Relaxed point defects in KCuS (Pnma)

Each is one defect in a periodic cell, named by the atoms that it adds and removes. Nearby atoms may have rearranged, and its site needn't be the most stable one. Unless it was free, the lattice is the bulk crystal's, which may come from another functional.

One S vacancy (Cu16K16S15, charge +2), relaxed in r2SCAN+rVV10:
47
Lattice="0 10.4457 6.1962 0 10.4457 -6.1962 -10.6067 0 6.1962" pbc="T T T"
Cu 0.001 10.446 -6.188
K -1.691 9.134 -2.979
S -6.214 11.748 -1.692
S -0.854 11.755 -1.46
S -0.933 6.528 -1.394
S -0.932 16.976 -1.397
K -6.972 9.156 -0.137
K -3.605 11.751 0.11
K -3.649 6.572 0.162
K -3.65 16.928 0.158
S -9.677 9.144 1.422
S -4.406 3.907 1.644
S -4.428 9.197 1.757
S -4.434 14.301 1.766
K -8.812 11.752 2.944
K -8.944 6.52 2.974
K -8.945 16.983 2.973
Cu -5.314 2.604 3.073
Cu -5.321 5.215 3.07
Cu -5.338 7.876 3.141
Cu -5.308 10.59 3.122
Cu -5.333 12.924 3.133
Cu -5.341 15.631 3.141
Cu -5.313 18.284 3.085
K -1.692 3.924 3.215
K -1.66 9.139 3.231
K -1.66 14.363 3.236
S -6.224 6.505 4.51
S -6.228 16.993 4.518
S -0.931 11.751 4.797
K -6.968 9.102 6.032
K -6.98 14.394 6.037
K -6.972 3.904 6.052
Cu -10.605 2.61 6.205
Cu -10.599 5.219 6.201
Cu -10.6 7.839 6.197
Cu -10.556 10.453 6.164
Cu -10.56 13.056 6.167
Cu -10.6 15.666 6.196
Cu -10.601 18.284 6.2
K -3.664 11.748 6.278
S -9.674 3.912 7.617
S -9.662 9.151 7.597
S -9.667 14.356 7.602
S -4.403 9.14 7.845
K -8.948 11.754 9.19
Cu -5.31 10.445 9.272

One Cu vacancy (Cu15K16S16, charge -1), relaxed in r2SCAN+rVV10:
47
Lattice="0 10.4457 6.1962 0 10.4457 -6.1962 -10.6067 0 6.1962" pbc="T T T"
K -1.556 9.131 -3.105
S -6.233 11.736 -1.671
S -0.926 11.722 -1.451
S -0.976 6.584 -1.374
S -0.926 16.969 -1.392
Cu -0.096 2.698 -0.059
K -6.92 9.107 -0.092
Cu -0.034 5.258 0.016
Cu 0 10.446 -0.001
Cu -0.035 7.867 0.05
K -3.607 11.721 0.149
K -3.611 16.985 0.149
K -3.658 6.529 0.161
S -9.532 8.967 1.462
S -4.411 14.36 1.637
S -4.386 3.92 1.704
S -4.293 9.133 1.747
K -9.003 11.652 2.785
K -8.941 6.416 3.048
Cu -5.356 13.059 3.049
K -8.962 16.976 2.976
Cu -5.303 0 3.098
Cu -5.315 2.605 3.109
Cu -5.292 5.222 3.133
Cu -5.253 7.834 3.147
Cu -5.304 10.446 3.098
K -1.668 14.479 3.147
Cu -5.316 15.67 3.063
Cu -5.291 18.287 3.088
K -1.645 3.917 3.221
K -1.605 9.241 3.41
S -6.315 11.76 4.449
S -6.221 16.972 4.492
S -6.198 6.532 4.558
S -1.076 11.926 4.733
K -6.998 3.907 6.046
K -7 9.171 6.048
K -6.948 14.363 6.036
Cu -10.571 13.025 6.146
Cu -10.574 15.634 6.18
K -3.686 11.785 6.286
Cu -10.513 18.195 6.256
S -9.682 3.924 7.589
S -9.68 9.171 7.647
S -9.631 14.309 7.57
S -4.374 9.156 7.868
K -9.052 11.762 9.301

One interstitial S atom (Cu16K16S17, charge -2), relaxed in r2SCAN+rVV10:
49
Lattice="0 10.4457 6.1962 0 10.4457 -6.1962 -10.6067 0 6.1962" pbc="T T T"
K -1.725 9.174 -3.028
S -5.77 11.748 -1.931
S -1.015 6.602 -1.427
S -0.99 11.757 -1.425
S -1.015 16.905 -1.428
Cu -0.139 5.282 0.025
Cu -0.053 7.873 0.011
K -6.978 9.176 -0.028
Cu -10.32 10.425 0.012
Cu -0.034 10.467 -0.012
S -8.432 11.755 -0.017
Cu -0.035 13.046 -0.012
Cu -0.052 15.636 0.011
Cu -0.138 18.224 0.023
K -3.667 6.727 0.082
K -3.663 16.768 0.079
K -3.598 11.752 0.258
S -4.331 4.096 1.431
S -9.77 8.877 1.535
S -4.329 9.181 1.81
S -4.331 14.321 1.816
Cu -5.009 2.654 2.849
K -9.006 11.755 2.927
Cu -5.29 5.24 2.97
Cu -5.29 18.259 2.972
K -9.01 6.39 3.072
Cu -5.29 7.822 3.146
K -9.01 17.119 3.072
K -1.725 3.891 3.164
Cu -5.338 10.456 3.195
Cu -5.338 13.04 3.197
Cu -5.293 15.677 3.154
K -1.623 9.196 3.388
K -1.622 14.311 3.387
S -6.237 6.437 4.474
S -6.239 17.066 4.477
S -6.322 11.747 4.592
S -0.99 11.754 4.909
K -7.03 9.071 6.013
K -7.029 14.427 6.012
Cu -10.321 2.638 6.21
K -6.977 3.882 6.169
K -3.651 11.75 6.293
S -4.329 8.955 7.628
S -9.704 9.189 7.612
S -9.703 14.321 7.614
S -9.767 4.186 7.731
Cu -5.009 10.398 9.043
K -8.872 11.754 9.363

One interstitial S atom (Cu16K16S17, charge -1, atomic moments summing to 0.7 μB), relaxed in r2SCAN+rVV10:
49
Lattice="0 10.4457 6.1962 0 10.4457 -6.1962 -10.6067 0 6.1962" pbc="T T T"
K -1.744 9.157 -2.993
S -5.778 11.749 -1.831
S -0.951 11.755 -1.459
S -0.996 6.574 -1.423
S -0.995 16.935 -1.423
S -8.498 11.753 -0.182
Cu -0.113 5.299 0.05
Cu -0.054 7.877 -0.004
K -6.955 9.174 -0.04
Cu -10.321 10.426 0.018
Cu -0.025 10.467 -0.029
Cu -0.026 13.043 -0.029
Cu -0.053 15.632 -0.004
K -3.667 6.689 0.096
K -3.664 16.81 0.097
Cu -0.113 18.21 0.05
K -3.534 11.752 0.274
S -4.351 4.055 1.474
S -9.767 8.916 1.543
S -4.337 9.178 1.801
S -4.337 14.323 1.804
Cu -5.067 2.652 2.915
K -8.976 11.753 2.902
Cu -5.298 5.233 2.993
Cu -5.298 18.267 2.991
K -8.984 6.393 3.053
Cu -5.292 7.82 3.143
Cu -5.294 15.679 3.147
K -8.984 17.113 3.053
K -1.744 3.907 3.199
Cu -5.34 10.453 3.187
Cu -5.338 13.044 3.188
K -1.636 9.193 3.357
K -1.636 14.315 3.358
S -6.235 6.446 4.484
S -6.237 17.056 4.484
S -6.333 11.749 4.571
S -0.983 11.754 4.967
K -7.028 9.07 6.015
K -7.029 14.431 6.014
Cu -10.32 2.635 6.213
K -6.95 3.883 6.158
K -3.705 11.751 6.306
S -9.719 9.183 7.606
S -9.72 14.325 7.608
S -9.765 4.146 7.736
S -4.349 8.999 7.67
Cu -5.066 10.401 9.11
K -8.807 11.755 9.202

One interstitial K atom (Cu16K17S16, charge +1), relaxed in r2SCAN+rVV10:
49
Lattice="0 10.4457 6.1962 0 10.4457 -6.1962 -10.6067 0 6.1962" pbc="T T T"
K -1.582 9.075 -2.913
S -0.831 6.399 -1.354
S -0.828 17.105 -1.355
S -1.153 11.752 -1.248
K -7.007 8.86 -0.376
Cu -10.566 10.487 0.034
K -3.802 11.749 -0.003
K -3.595 6.506 0.103
Cu -0.132 10.424 0.088
Cu -0.132 13.08 0.088
K -3.595 16.99 0.103
K -7.421 11.749 1.081
S -4.444 9.209 1.505
S -9.52 9.286 1.468
S -4.44 14.29 1.506
S -4.298 3.915 1.745
S -4.301 19.581 1.745
K -8.916 6.561 2.938
Cu -5.297 7.905 2.947
Cu -5.297 15.592 2.947
K -8.913 16.942 2.934
Cu -5.336 2.624 3.091
Cu -5.24 5.285 3.078
Cu -5.225 10.454 3.063
Cu -5.224 13.043 3.063
Cu -5.24 18.21 3.078
K -1.72 9.165 3.181
K -1.719 14.337 3.181
K -1.58 3.982 3.284
K -9.169 11.754 3.559
S -6.376 1.303 4.421
S -6.166 6.668 4.425
S -6.166 16.828 4.425
S -6.182 11.749 4.471
S -0.949 11.751 4.815
K -7.003 4.191 5.823
K -6.898 9.156 6.122
K -6.895 14.342 6.125
Cu -10.566 2.57 6.228
Cu -10.559 7.767 6.218
Cu -10.555 15.736 6.217
Cu -10.481 5.113 6.261
Cu -10.481 18.39 6.262
K -3.624 11.749 6.386
S -9.668 9.125 7.596
S -9.665 14.377 7.595
S -9.519 3.771 7.662
K -9.053 11.752 9.106
Cu -5.339 10.426 9.287

One interstitial Cu atom (Cu17K16S16, charge +1), relaxed in r2SCAN+rVV10:
49
Lattice="0 10.4457 6.1962 0 10.4457 -6.1962 -10.6067 0 6.1962" pbc="T T T"
K -1.607 14.221 -2.974
Cu -5.43 10.398 -2.774
K -1.892 9.274 -2.651
S -0.485 11.755 -1.429
S -0.98 16.86 -1.446
S -0.99 6.668 -1.251
S -6.373 11.72 -1.341
K -7.771 8.784 -0.518
Cu -0.109 2.582 -0.159
Cu -0.032 5.241 0.005
Cu -5.271 10.488 0.013
Cu -0.295 18.244 0.026
K -3.748 6.292 0.14
K -3.674 17.161 0.142
K -2.665 12.021 0.793
S -4.243 9.179 1.359
S -10.135 9.173 1.459
S -4.272 14.489 1.611
S -4.456 3.724 1.888
K -8.745 11.675 2.666
Cu -5.333 7.967 2.804
Cu -5.204 10.508 2.778
K -8.99 16.78 2.911
K -9.055 6.685 3.041
Cu -5.183 13.094 2.959
Cu -5.323 5.241 3.104
Cu -5.28 15.66 3.079
K -1.65 9.003 3.187
Cu -5.428 18.244 3.204
K -1.628 14.585 3.3
Cu -5.308 2.504 3.411
S -6.185 6.752 4.329
S -6.08 11.709 4.312
S -6.316 16.82 4.533
S -1.091 11.755 4.612
K -6.956 9.242 6.029
K -6.902 4.16 6.071
Cu -0.306 10.442 6.12
K -6.945 14.193 6.062
Cu -10.293 13.104 6.208
Cu -10.59 15.669 6.223
Cu -10.299 10.461 6.269
Cu -10.558 7.884 6.356
K -3.665 11.684 6.375
S -9.691 3.807 7.453
S -9.606 14.468 7.699
S -9.545 9.134 7.773
S -4.542 9.215 8.074
K -8.958 11.841 9.25

S in place of one K atom (Cu16K15S17, charge +1), relaxed in r2SCAN+rVV10:
48
Lattice="0 10.4457 6.1962 0 10.4457 -6.1962 -10.6067 0 6.1962" pbc="T T T"
K -1.662 9.231 -3.1
S -6.019 11.738 -1.683
S -1.042 6.658 -1.447
S -1.002 16.77 -1.425
Cu -0.047 2.623 -0.076
Cu -0.054 5.309 -0.095
K -7.018 9.245 -0.108
Cu -0.106 18.148 -0.051
Cu -0.142 7.913 0.022
Cu -0.051 15.512 0.007
K -3.685 6.657 0.189
K -3.482 11.767 0.232
K -3.692 16.852 0.157
S -9.766 9.054 1.289
S -4.305 3.926 1.621
S -4.467 9.301 1.844
S -4.485 14.26 1.837
K -9.023 6.566 2.992
K -8.989 16.921 2.956
Cu -5.313 18.313 3.026
Cu -5.161 2.603 3.066
K -1.526 3.788 3.064
Cu -5.259 5.204 3.053
Cu -5.719 13.089 3.107
Cu -5.356 7.872 3.155
Cu -5.559 10.532 3.185
Cu -5.368 15.683 3.167
K -1.717 14.412 3.329
K -1.758 9.029 3.399
S -8.476 10.921 3.469
S -10.305 11.71 4.3
S -6.25 6.458 4.468
S -6.79 11.797 4.461
S -6.25 17.089 4.504
S -1.04 11.74 4.766
K -6.966 3.838 6.013
Cu -10.013 12.986 6.007
K -7.117 8.976 6.1
Cu -0.107 10.406 6.149
Cu -10.288 10.468 6.061
K -3.784 11.753 6.202
K -6.99 14.609 6.202
S -9.663 3.976 7.429
S -4.406 9.125 7.744
S -9.866 9.181 7.695
S -9.741 14.264 7.676
Cu -5.205 10.441 9.228
K -8.914 11.703 9.328

S in place of one K atom (Cu16K15S17, charge -1), loosely relaxed in r2SCAN+rVV10:
48
Lattice="0 10.4457 6.1962 0 10.4457 -6.1962 -10.6067 0 6.1962" pbc="T T T"
K -1.474 9.435 -2.962
K -1.464 14.066 -2.952
S -1.04 6.656 -1.562
S -1.048 16.852 -1.556
S -1.082 11.749 -0.893
Cu -0.116 2.613 -0.268
Cu -0.128 5.26 -0.204
K -7.076 9.203 -0.211
Cu -0.131 18.248 -0.201
Cu -0.021 7.824 -0.08
Cu -0.023 15.683 -0.079
K -3.637 6.535 0.129
K -3.652 16.966 0.127
K -3.862 11.749 0.186
S -9.811 9.163 1.152
S -4.241 3.928 1.73
S -4.513 9.128 1.669
S -4.504 14.371 1.672
S -4.254 19.577 1.72
K -8.972 6.759 2.936
K -8.971 16.743 2.948
K -1.666 14.444 3.047
Cu -5.258 2.608 3.061
Cu -5.247 5.204 3.127
Cu -5.382 7.805 3.096
K -1.68 9.062 3.054
Cu -5.383 10.431 3.122
Cu -5.38 13.069 3.122
Cu -5.366 15.694 3.102
Cu -5.249 18.299 3.123
S -6.302 1.307 4.392
S -6.261 6.482 4.517
S -1.029 11.757 4.49
S -6.248 17.016 4.521
S -6.091 11.75 4.636
S -8.604 11.75 5.067
Cu -0.114 10.455 5.927
K -7.077 3.854 5.993
K -6.928 9.13 6.108
Cu -10.15 10.419 6.09
Cu -10.152 13.083 6.084
K -6.914 14.369 6.116
K -3.505 11.754 6.367
S -9.812 3.903 7.352
S -9.611 8.923 7.632
S -9.606 14.578 7.622
K -8.977 11.754 8.937
Cu -5.26 10.451 9.256

S in place of one K atom (Cu16K15S17, charge -3), relaxed in r2SCAN+rVV10:
48
Lattice="0 10.4457 6.1962 0 10.4457 -6.1962 -10.6067 0 6.1962" pbc="T T T"
K -1.557 9.35 -3.133
S -5.85 11.723 -1.883
S -1.127 6.723 -1.498
S -1.089 16.762 -1.475
S -1.154 11.767 -1.27
Cu -0.212 5.41 -0.063
Cu -0.14 7.929 0.003
Cu -0.111 15.565 0.039
Cu -0.163 18.079 -0.049
K -3.687 6.694 0.13
K -6.952 9.201 0.081
Cu -10.286 10.348 0.079
Cu -0.15 10.476 0.096
Cu -0.141 13.029 0.114
S -8.47 11.733 0.183
K -3.637 16.749 0.167
K -3.742 11.72 0.357
S -9.71 8.666 1.425
S -4.374 4.069 1.492
S -4.312 9.112 1.901
S -4.302 14.322 1.905
Cu -5.048 2.623 2.909
Cu -5.021 20.832 2.915
Cu -5.299 18.245 3.031
K -1.609 3.734 3.068
Cu -5.308 5.204 3.052
K -9.044 17.134 3.118
K -9.024 6.337 3.181
Cu -5.282 7.773 3.248
Cu -5.306 15.67 3.219
Cu -5.297 10.414 3.281
Cu -5.288 13.024 3.287
K -1.624 9.162 3.466
K -1.615 14.271 3.485
S -6.276 17.059 4.528
S -6.235 6.392 4.58
S -6.282 11.72 4.648
S -1.002 11.705 5.028
K -7.08 9.088 6.035
K -7.114 14.364 5.996
Cu -10.314 2.641 6.266
K -6.959 3.811 6.297
K -3.676 11.731 6.365
S -9.758 4.346 7.583
S -4.321 8.945 7.703
S -9.749 9.178 7.654
S -9.734 14.304 7.69
K -8.911 11.732 9.501

S in place of one K atom (Cu16K15S17, charge -2, atomic moments summing to 0.8 μB), relaxed in r2SCAN+rVV10:
48
Lattice="0 10.4457 6.1962 0 10.4457 -6.1962 -10.6067 0 6.1962" pbc="T T T"
K -1.541 9.406 -2.801
K -1.537 14.099 -2.801
S -1.092 6.556 -1.58
S -1.089 16.949 -1.578
S -1.312 11.753 -0.739
Cu -0.017 2.605 -0.283
Cu -0.197 5.199 -0.176
K -7.165 9.133 -0.197
Cu -0.196 18.307 -0.172
Cu -0.068 7.753 -0.112
Cu -0.067 15.753 -0.108
K -3.689 6.373 0.078
K -3.689 17.129 0.077
K -4.102 11.749 0.163
S -9.897 9.172 1.248
S -4.498 8.989 1.5
S -4.498 14.512 1.499
S -4.293 3.875 1.824
S -4.295 19.629 1.82
K -1.682 9.153 2.935
K -1.683 14.351 2.936
K -9.012 6.752 2.968
Cu -5.392 7.786 3.018
Cu -5.393 15.717 3.015
K -9.011 16.753 2.966
Cu -5.379 0.016 3.133
Cu -5.379 2.594 3.134
Cu -4.962 10.373 3.067
Cu -4.961 13.128 3.066
Cu -5.292 5.202 3.175
Cu -5.292 18.3 3.171
S -6.498 1.305 4.423
S -0.828 11.752 4.425
S -6.297 6.55 4.508
S -6.297 16.952 4.506
S -5.33 11.751 4.617
S -8.669 11.753 5.328
Cu -0.017 10.455 5.915
K -7.166 3.923 5.997
K -6.889 9.336 5.984
K -6.889 14.167 5.986
Cu -10.285 10.405 6.111
Cu -10.285 13.101 6.112
K -3.106 11.753 6.633
S -9.896 3.889 7.441
S -9.611 8.844 7.558
S -9.61 14.66 7.561
K -8.918 11.752 8.713

K in place of one S atom (Cu16K17S15, charge +1), relaxed in r2SCAN+rVV10:
48
Lattice="0 10.4457 6.1962 0 10.4457 -6.1962 -10.6067 0 6.1962" pbc="T T T"
K -1.712 9.182 -3.146
S -5.988 11.749 -1.854
S -0.938 11.749 -1.495
S -0.889 6.649 -1.4
S -0.89 16.853 -1.401
K -6.857 9.321 -0.083
K -3.608 6.733 0.129
K -3.607 16.764 0.13
K -3.573 11.748 0.276
S -4.379 3.838 1.283
S -9.619 9.084 1.352
S -4.459 9.246 1.977
S -4.449 14.253 1.977
Cu -5.173 2.57 2.825
Cu -5.224 5.085 2.798
Cu -5.227 18.415 2.795
K -8.947 6.477 2.944
K -8.91 11.75 2.851
K -8.948 17.02 2.946
K -1.71 3.87 3.051
Cu -5.319 7.71 3.149
Cu -5.317 15.785 3.147
K -1.59 9.083 3.249
K -1.579 14.419 3.248
Cu -5.592 10.6 3.261
Cu -5.59 12.902 3.257
S -6.15 6.161 4.362
S -6.15 17.335 4.358
S -0.899 11.75 4.795
K -3.715 11.752 5.874
K -7.023 8.438 6.023
K -7.017 15.062 6.019
K -6.854 3.728 6.118
Cu -10.569 10.485 6.12
Cu -10.568 13.017 6.117
Cu -10.564 2.641 6.172
Cu -10.556 5.309 6.173
Cu -10.519 7.938 6.191
Cu -10.515 15.563 6.188
Cu -10.557 18.192 6.173
Cu -10.564 20.859 6.172
K -7.261 11.75 6.497
S -9.618 3.97 7.547
S -4.383 9.217 7.475
S -9.545 9.285 7.568
S -9.539 14.215 7.562
Cu -5.174 10.485 9.019
K -8.919 11.752 9.44

K in place of one S atom (Cu16K17S15, charge +2, atomic moments summing to 0.6 μB), relaxed in r2SCAN+rVV10:
48
Lattice="0 10.4457 6.1962 0 10.4457 -6.1962 -10.6067 0 6.1962" pbc="T T T"
K -1.709 9.158 -3.161
S -6.006 11.75 -1.867
S -0.919 11.748 -1.536
S -0.871 6.644 -1.381
S -0.873 16.857 -1.381
K -6.891 9.293 -0.174
Cu -10.564 10.411 0.007
K -3.587 6.693 0.097
K -3.588 16.809 0.095
K -3.534 11.751 0.154
S -4.414 3.829 1.261
S -9.591 9.083 1.366
S -4.443 9.286 1.898
S -4.434 14.22 1.893
Cu -5.174 2.577 2.831
Cu -5.219 5.099 2.773
K -8.964 11.75 2.84
Cu -5.224 18.404 2.777
K -1.703 3.893 3.039
K -8.975 6.467 2.955
K -8.975 17.03 2.961
Cu -5.325 7.796 3.114
Cu -5.321 15.704 3.114
Cu -5.504 10.567 3.231
Cu -5.489 12.919 3.208
K -1.571 9.093 3.271
K -1.565 14.408 3.269
S -6.124 6.225 4.306
S -6.124 17.273 4.31
S -0.916 11.751 4.842
K -6.884 3.761 6.024
K -3.654 11.751 5.964
Cu -10.573 10.491 6.103
Cu -10.573 13.01 6.099
Cu -10.564 2.646 6.202
Cu -10.526 5.312 6.19
Cu -10.534 7.953 6.213
K -7.103 8.282 6.162
K -7.094 15.199 6.154
Cu -10.53 15.549 6.21
Cu -10.529 18.19 6.19
K -7.288 11.743 6.687
S -4.426 9.226 7.453
S -9.587 3.971 7.562
S -9.576 9.317 7.59
S -9.572 14.183 7.584
Cu -5.177 10.479 9.025
K -8.969 11.753 9.508

Cu in place of one S atom (Cu17K16S15, charge +1), relaxed in r2SCAN+rVV10:
48
Lattice="0 10.4457 6.1962 0 10.4457 -6.1962 -10.6067 0 6.1962" pbc="T T T"
K -1.64 9.146 -3.011
S -6.149 11.749 -1.773
S -0.83 11.755 -1.477
S -0.993 6.554 -1.399
S -0.991 16.953 -1.4
K -6.988 9.204 -0.208
Cu -0.027 5.246 -0.009
Cu -0.046 7.847 0.014
Cu -0.047 15.661 0.017
Cu -0.026 18.261 -0.008
K -3.574 11.752 0.095
K -3.665 6.657 0.18
K -3.661 16.841 0.181
S -9.657 9.121 1.374
S -4.337 3.925 1.577
S -4.515 9.293 1.81
S -4.516 14.211 1.811
K -8.911 11.755 2.838
Cu -5.26 2.606 2.986
Cu -5.253 5.203 3.025
K -9 6.546 3.01
K -8.999 16.959 3.006
Cu -5.255 18.291 3.027
K -1.64 3.914 3.182
Cu -5.372 7.89 3.161
Cu -5.38 15.604 3.168
K -1.711 9.134 3.26
Cu -5.408 10.551 3.276
Cu -5.412 12.943 3.267
K -1.716 14.372 3.266
S -6.213 6.437 4.469
S -6.218 17.061 4.473
S -0.868 11.752 4.732
Cu -6.418 11.753 4.982
K -6.985 3.851 5.988
Cu -10.567 2.625 6.148
K -7.024 8.788 6.216
Cu -10.533 10.45 6.152
Cu -10.535 13.059 6.154
K -7.025 14.72 6.225
K -3.448 11.747 6.394
S -9.656 3.939 7.566
S -9.726 9.139 7.636
S -9.731 14.367 7.641
S -4.34 9.123 7.774
K -8.905 11.753 9.126
Cu -5.264 10.441 9.184
Cu -10.567 10.437 12.348
